Relaxed structures from a DFT study of WSi2 (I4/mmm); C11b structure, in shear on (011) along [100]

They can include metastable forms, forms that only their symmetry keeps from distorting, and reference structures, such as a clean host or a free molecule. Many lattices were held, and may come from another functional.

The crystal (WSi2), relaxed in r2SCAN with its shear strain held at 1.4% and its other strains free:
{"group": "P-1", "cell": {"a": 3.211, "b": 3.211, "c": 4.499, "alpha": 110.64, "beta": 110.34, "gamma": 90.74}, "sites": [["Si", "2i", 0.3351, 0.3349, 0.6697], ["W", "1a", 0, 0, 0]]}

The crystal (WSi2), relaxed in r2SCAN with its shear strain held at 3.5% and its other strains free:
{"group": "P-1", "cell": {"a": 3.211, "b": 3.215, "c": 4.48, "alpha": 110.4, "beta": 109.59, "gamma": 91.85}, "sites": [["Si", "2i", 0.3353, 0.335, 0.6696], ["W", "1a", 0, 0, 0]]}

The crystal (WSi2), relaxed in r2SCAN with its shear strain held at 7% and its other strains free:
{"group": "P-1", "cell": {"a": 3.211, "b": 3.23, "c": 4.454, "alpha": 110.13, "beta": 108.3, "gamma": 93.69}, "sites": [["Si", "2i", 0.3354, 0.3354, 0.6694], ["W", "1a", 0, 0, 0]]}

The crystal (WSi2), relaxed in r2SCAN with its shear strain held at 10.5% and its other strains free:
{"group": "P-1", "cell": {"a": 3.213, "b": 3.255, "c": 4.436, "alpha": 110.07, "beta": 106.96, "gamma": 95.49}, "sites": [["Si", "2i", 0.3345, 0.3365, 0.6689], ["W", "1a", 0, 0, 0]]}

The crystal (WSi2), relaxed in r2SCAN with its shear strain held at 14% and its other strains free:
{"group": "P-1", "cell": {"a": 3.214, "b": 3.289, "c": 4.426, "alpha": 110.26, "beta": 105.54, "gamma": 97.22}, "sites": [["Si", "2i", 0.33, 0.3404, 0.6681], ["W", "1a", 0, 0, 0]]}

The crystal (WSi2), relaxed in r2SCAN with its shear strain held at 21% and its other strains free:
{"group": "P-1", "cell": {"a": 3.235, "b": 3.38, "c": 4.442, "alpha": 111.34, "beta": 102.62, "gamma": 100.46}, "sites": [["Si", "2i", 0.3011, 0.3639, 0.6655], ["W", "1a", 0, 0, 0]]}

The crystal (WSi2), relaxed in r2SCAN with its shear strain held at 19.25% and its other strains free:
{"group": "P-1", "cell": {"a": 3.224, "b": 3.356, "c": 4.433, "alpha": 111.03, "beta": 103.31, "gamma": 99.66}, "sites": [["Si", "2i", 0.3106, 0.3566, 0.6663], ["W", "1a", 0, 0, 0]]}

The crystal (WSi2), relaxed in r2SCAN with its shear strain held at 17.5% and its other strains free:
{"group": "P-1", "cell": {"a": 3.219, "b": 3.331, "c": 4.426, "alpha": 110.7, "beta": 104.05, "gamma": 98.87}, "sites": [["Si", "2i", 0.3194, 0.3495, 0.6672], ["W", "1a", 0, 0, 0]]}

The crystal (WSi2), relaxed in PBEsol with its shear strain held at 1.4% and its other strains free:
{"group": "P-1", "cell": {"a": 3.204, "b": 3.204, "c": 4.503, "alpha": 110.57, "beta": 110.27, "gamma": 90.74}, "sites": [["Si", "2i", 0.3347, 0.3346, 0.6691], ["W", "1a", 0, 0, 0]]}

The crystal (WSi2), relaxed in PBEsol with its shear strain held at 3.5% and its other strains free:
{"group": "P-1", "cell": {"a": 3.204, "b": 3.208, "c": 4.484, "alpha": 110.34, "beta": 109.51, "gamma": 91.85}, "sites": [["Si", "2i", 0.335, 0.3347, 0.669], ["W", "1a", 0, 0, 0]]}

The crystal (WSi2), relaxed in PBEsol with its shear strain held at 7% and its other strains free:
{"group": "P-1", "cell": {"a": 3.204, "b": 3.223, "c": 4.459, "alpha": 110.08, "beta": 108.21, "gamma": 93.68}, "sites": [["Si", "2i", 0.335, 0.3351, 0.6687], ["W", "1a", 0, 0, 0]]}

The crystal (WSi2), relaxed in PBEsol with its shear strain held at 10.5% and its other strains free:
{"group": "P-1", "cell": {"a": 3.204, "b": 3.248, "c": 4.441, "alpha": 110.05, "beta": 106.84, "gamma": 95.47}, "sites": [["Si", "2i", 0.334, 0.3362, 0.6682], ["W", "1a", 0, 0, 0]]}

The crystal (WSi2), relaxed in PBEsol with its shear strain held at 14% and its other strains free:
{"group": "P-1", "cell": {"a": 3.203, "b": 3.282, "c": 4.434, "alpha": 110.32, "beta": 105.35, "gamma": 97.17}, "sites": [["Si", "2i", 0.33, 0.3395, 0.6673], ["W", "1a", 0, 0, 0]]}

The crystal (WSi2), relaxed in PBEsol with its shear strain held at 21% and its other strains free:
{"group": "P-1", "cell": {"a": 3.215, "b": 3.371, "c": 4.452, "alpha": 111.51, "beta": 102.26, "gamma": 100.36}, "sites": [["Si", "2i", 0.3035, 0.3607, 0.6647], ["W", "1a", 0, 0, 0]]}

The crystal (WSi2), relaxed in PBEsol with its shear strain held at 19.25% and its other strains free:
{"group": "P-1", "cell": {"a": 3.206, "b": 3.347, "c": 4.443, "alpha": 111.17, "beta": 102.96, "gamma": 99.56}, "sites": [["Si", "2i", 0.313, 0.3534, 0.6655], ["W", "1a", 0, 0, 0]]}

The crystal (WSi2), relaxed in PBEsol with its shear strain held at 17.5% and its other strains free:
{"group": "P-1", "cell": {"a": 3.204, "b": 3.323, "c": 4.437, "alpha": 110.82, "beta": 103.77, "gamma": 98.79}, "sites": [["Si", "2i", 0.3199, 0.3479, 0.6662], ["W", "1a", 0, 0, 0]]}

The crystal (WSi2), relaxed in RPBE with its shear strain held at 1.4% and its other strains free:
{"group": "P-1", "cell": {"a": 3.241, "b": 3.242, "c": 4.548, "alpha": 110.61, "beta": 110.31, "gamma": 90.74}, "sites": [["Si", "2i", 0.3347, 0.3346, 0.6691], ["W", "1a", 0, 0, 0]]}

The crystal (WSi2), relaxed in RPBE with its shear strain held at 3.5% and its other strains free:
{"group": "P-1", "cell": {"a": 3.241, "b": 3.246, "c": 4.529, "alpha": 110.37, "beta": 109.55, "gamma": 91.85}, "sites": [["Si", "2i", 0.335, 0.3347, 0.669], ["W", "1a", 0, 0, 0]]}

The crystal (WSi2), relaxed in RPBE with its shear strain held at 7% and its other strains free:
{"group": "P-1", "cell": {"a": 3.242, "b": 3.26, "c": 4.503, "alpha": 110.12, "beta": 108.26, "gamma": 93.69}, "sites": [["Si", "2i", 0.3351, 0.3351, 0.6687], ["W", "1a", 0, 0, 0]]}

The crystal (WSi2), relaxed in RPBE with its shear strain held at 10.5% and its other strains free:
{"group": "P-1", "cell": {"a": 3.242, "b": 3.286, "c": 4.486, "alpha": 110.08, "beta": 106.89, "gamma": 95.47}, "sites": [["Si", "2i", 0.334, 0.3362, 0.6681], ["W", "1a", 0, 0, 0]]}

The crystal (WSi2), relaxed in RPBE with its shear strain held at 14% and its other strains free:
{"group": "P-1", "cell": {"a": 3.243, "b": 3.32, "c": 4.479, "alpha": 110.35, "beta": 105.39, "gamma": 97.17}, "sites": [["Si", "2i", 0.3289, 0.3404, 0.6672], ["W", "1a", 0, 0, 0]]}

The crystal (WSi2), relaxed in RPBE with its shear strain held at 21% and its other strains free:
{"group": "P-1", "cell": {"a": 3.262, "b": 3.409, "c": 4.501, "alpha": 111.53, "beta": 102.35, "gamma": 100.37}, "sites": [["Si", "2i", 0.3008, 0.363, 0.6643], ["W", "1a", 0, 0, 0]]}

The crystal (WSi2), relaxed in RPBE with its shear strain held at 19.25% and its other strains free:
{"group": "P-1", "cell": {"a": 3.252, "b": 3.385, "c": 4.491, "alpha": 111.2, "beta": 103.07, "gamma": 99.58}, "sites": [["Si", "2i", 0.3097, 0.3561, 0.6652], ["W", "1a", 0, 0, 0]]}

The crystal (WSi2), relaxed in RPBE with its shear strain held at 17.5% and its other strains free:
{"group": "P-1", "cell": {"a": 3.247, "b": 3.362, "c": 4.483, "alpha": 110.85, "beta": 103.85, "gamma": 98.8}, "sites": [["Si", "2i", 0.3181, 0.3495, 0.6661], ["W", "1a", 0, 0, 0]]}
